Relaxed structures: P63/mmc Mg(10-10) on Pnna GeAsSe(001)

10 cells of Mg(10-10) on 3 of GeAsSe(001), with [0001] along [010]; the film is strained by −2.7% and −2.8% in the plane and +1.9% along its normal. The learned potential PET-MAD placed the film on the substrate, for up to three pairs of terminations. DFT then relaxed up to 6 Å on each side of the interface, with the rest of the substrate held and the rest of the film rigid, and the same atoms of each slab alone.

The strained slab of P63/mmc Mg(10-10) alone (Mg100), relaxed in r2SCAN+rVV10:
100
Lattice="0 10.1889 0 -15.2734 0 0 0 0 25.6" pbc="T T F"
Mg -12.336 2.512 6.661
Mg -9.281 2.512 6.661
Mg -6.227 2.512 6.661
Mg -3.172 2.512 6.661
Mg -0.117 2.512 6.661
Mg -12.336 7.606 6.661
Mg -9.281 7.606 6.661
Mg -6.227 7.606 6.661
Mg -3.172 7.606 6.661
Mg -0.117 7.606 6.661
Mg -13.863 5.059 7.559
Mg -10.809 5.059 7.559
Mg -7.754 5.059 7.559
Mg -4.699 5.059 7.559
Mg -1.645 5.059 7.559
Mg -13.863 10.153 7.559
Mg -10.809 10.153 7.559
Mg -7.754 10.153 7.559
Mg -4.699 10.153 7.559
Mg -1.645 10.153 7.559
Mg -13.863 2.511 9.476
Mg -10.809 2.511 9.476
Mg -7.754 2.511 9.476
Mg -4.699 2.511 9.476
Mg -1.645 2.511 9.476
Mg -13.863 7.606 9.476
Mg -10.809 7.606 9.476
Mg -7.754 7.606 9.476
Mg -4.699 7.606 9.476
Mg -1.645 7.606 9.476
Mg -12.336 5.059 10.441
Mg -9.281 5.059 10.441
Mg -6.226 5.059 10.441
Mg -3.172 5.059 10.441
Mg -0.117 5.059 10.441
Mg -12.336 10.153 10.441
Mg -9.281 10.153 10.441
Mg -6.226 10.153 10.441
Mg -3.172 10.153 10.441
Mg -0.117 10.153 10.441
Mg -12.336 2.511 12.319
Mg -9.281 2.511 12.319
Mg -6.226 2.511 12.319
Mg -3.172 2.511 12.319
Mg -0.117 2.511 12.319
Mg -12.336 7.606 12.319
Mg -9.281 7.606 12.319
Mg -6.226 7.606 12.319
Mg -3.172 7.606 12.319
Mg -0.117 7.606 12.319
Mg -13.863 5.059 13.28
Mg -10.809 5.059 13.28
Mg -7.754 5.059 13.28
Mg -4.699 5.059 13.28
Mg -1.645 5.059 13.28
Mg -13.863 10.153 13.28
Mg -10.809 10.153 13.28
Mg -7.754 10.153 13.28
Mg -4.699 10.153 13.28
Mg -1.645 10.153 13.28
Mg -13.867 2.512 15.103
Mg -10.812 2.512 15.103
Mg -7.757 2.512 15.103
Mg -4.703 2.512 15.103
Mg -1.648 2.512 15.103
Mg -13.867 7.606 15.103
Mg -10.812 7.606 15.103
Mg -7.757 7.606 15.103
Mg -4.703 7.606 15.103
Mg -1.648 7.606 15.103
Mg -12.339 5.058 16.045
Mg -9.285 5.058 16.045
Mg -6.23 5.058 16.045
Mg -3.175 5.058 16.045
Mg -0.121 5.058 16.045
Mg -12.339 10.152 16.045
Mg -9.285 10.152 16.045
Mg -6.23 10.152 16.045
Mg -3.175 10.152 16.045
Mg -0.121 10.152 16.045
Mg -12.343 2.51 17.919
Mg -9.288 2.51 17.919
Mg -6.234 2.51 17.919
Mg -3.179 2.51 17.919
Mg -0.124 2.51 17.919
Mg -12.343 7.605 17.919
Mg -9.288 7.605 17.919
Mg -6.234 7.605 17.919
Mg -3.179 7.605 17.919
Mg -0.124 7.605 17.919
Mg -13.87 5.058 18.796
Mg -10.815 5.058 18.796
Mg -7.76 5.058 18.796
Mg -4.706 5.058 18.796
Mg -1.651 5.058 18.796
Mg -13.87 10.152 18.796
Mg -10.815 10.152 18.796
Mg -7.76 10.152 18.796
Mg -4.706 10.152 18.796
Mg -1.651 10.152 18.796
